Relaxed point defects in MgAlFe2Ir4 (P4/mmm)

Each is one defect in a periodic cell, named by the atoms that it adds and removes. Nearby atoms may have rearranged, and its site needn't be the most stable one. Unless it was free, the lattice is the bulk crystal's, which may come from another functional.

One Fe vacancy (Al8Fe15Ir32Mg8, net moment 64.9 μB), relaxed in r2SCAN:
63
Lattice="0 8.5281 -6.0451 8.5281 0 -6.0451 0 -8.5281 -6.0451" pbc="T T T"
Ir 6.394 0 -16.587
Al 6.429 -2.099 -15.113
Fe 4.28 0 -15.113
Al 6.429 2.099 -15.113
Ir 6.394 0 -13.639
Fe 6.406 -6.406 -12.074
Fe 2.122 -2.122 -12.074
Fe 6.406 -2.122 -12.107
Mg 0 0 -12.053
Mg 4.264 0 -12.09
Fe 2.122 2.122 -12.074
Fe 6.406 2.122 -12.107
Fe 6.406 6.406 -12.074
Ir 4.265 -6.393 -10.542
Ir 2.135 -4.263 -10.542
Ir 6.393 -4.265 -10.542
Ir 0 -2.134 -10.542
Ir 4.263 -2.135 -10.542
Ir 2.134 0 -10.542
Ir 6.4 0 -10.545
Ir 0 2.134 -10.542
Ir 4.263 2.135 -10.542
Ir 2.135 4.263 -10.542
Ir 6.393 4.265 -10.542
Ir 4.265 6.393 -10.542
Fe 4.264 -4.264 -9.068
Fe 0 -4.248 -9.068
Al 2.099 -2.099 -9.068
Al 6.397 -2.131 -9.068
Fe 4.248 0 -9.068
Al 2.099 2.099 -9.068
Al 6.397 2.131 -9.068
Fe 0 4.248 -9.068
Fe 4.264 4.264 -9.068
Ir 4.265 -6.393 -7.594
Ir 2.135 -4.263 -7.594
Ir 6.393 -4.265 -7.594
Ir 0 -2.134 -7.594
Ir 4.263 -2.135 -7.594
Ir 2.134 0 -7.594
Ir 6.4 0 -7.59
Ir 0 2.134 -7.594
Ir 4.263 2.135 -7.594
Ir 2.135 4.263 -7.594
Ir 6.393 4.265 -7.594
Ir 4.265 6.393 -7.594
Fe 2.122 -2.122 -6.062
Mg 0 0 -6.082
Fe 2.122 2.122 -6.062
Mg 0 -4.264 -6.045
Mg 4.264 -4.264 -6.045
Mg 4.264 0 -6.045
Mg 0 4.264 -6.045
Mg 4.264 4.264 -6.045
Ir 0 -2.128 -4.5
Ir 2.128 0 -4.5
Ir 0 2.128 -4.5
Al 2.131 -2.131 -3.023
Fe 0 0 -3.023
Al 2.131 2.131 -3.023
Ir 0 -2.128 -1.545
Ir 2.128 0 -1.545
Ir 0 2.128 -1.545
